Relaxed structures: RbAlC2O6

One point defect at a time was put into RbAlC2O6: Al vacancy; Rb vacancy. The perfect cell has 40 atoms. Its lattice was held, and the atoms relaxed.

A neutral Al vacancy in RbAlC2O6 (R-3), 40-atom cell, spin-polarized, relaxed in r2SCAN:
{"group": "R-3", "cell": {"a": 9.432, "c": 18.978}, "sites": [["Al", "9e", 0, 0.5, 0], ["C", "6c", 0, 0, 0.2802], ["C", "18f", 0.0038, 0.4953, 0.2695], ["O", "18f", 0.0039, 0.2808, 0.6025], ["O", "18f", 0.0181, 0.7925, 0.6094], ["O", "18f", 0.0284, 0.8807, 0.2786], ["O", "18f", 0.0775, 0.19, 0.077], ["Rb", "3b", 0, 0, 0.5], ["Rb", "9d", 0, 0.5, 0.5]]}

A neutral Al vacancy in RbAlC2O6 (R-3), 40-atom cell, spin-polarized, relaxed in PBEsol:
{"group": "R-3", "cell": {"a": 9.443, "c": 18.879}, "sites": [["Al", "9e", 0, 0.5, 0], ["C", "6c", 0, 0, 0.2803], ["C", "18f", 0.0036, 0.4948, 0.2681], ["O", "18f", 0.0028, 0.2796, 0.6014], ["O", "18f", 0.0184, 0.7923, 0.6092], ["O", "18f", 0.0268, 0.8793, 0.2787], ["O", "18f", 0.0787, 0.1903, 0.0799], ["Rb", "3b", 0, 0, 0.5], ["Rb", "9d", 0, 0.5, 0.5]]}

A neutral Rb vacancy in RbAlC2O6 (R-3), 40-atom cell, spin-polarized, relaxed in r2SCAN:
{"group": "R-3", "cell": {"a": 9.432, "c": 18.978}, "sites": [["Al", "3b", 0, 0, 0.5], ["Al", "9d", 0, 0.5, 0.5], ["C", "6c", 0, 0, 0.2219], ["C", "18f", 0.0009, 0.5, 0.7777], ["O", "18f", 0.0171, 0.3003, 0.1099], ["O", "18f", 0.0181, 0.7998, 0.1094], ["O", "18f", 0.034, 0.8843, 0.7758], ["O", "18f", 0.0517, 0.1835, 0.5584], ["Rb", "9e", 0, 0.5, 0]]}

A neutral Rb vacancy in RbAlC2O6 (R-3), 40-atom cell, spin-polarized, relaxed in PBEsol:
{"group": "R-3", "cell": {"a": 9.443, "c": 18.879}, "sites": [["Al", "3b", 0, 0, 0.5], ["Al", "9d", 0, 0.5, 0.5], ["C", "6c", 0, 0, 0.2223], ["C", "18f", 0.001, 0.5001, 0.7775], ["O", "18f", 0.0171, 0.3014, 0.1095], ["O", "18f", 0.0181, 0.801, 0.1096], ["O", "18f", 0.0326, 0.8831, 0.7753], ["O", "18f", 0.0506, 0.1836, 0.5587], ["Rb", "9e", 0, 0.5, 0]]}
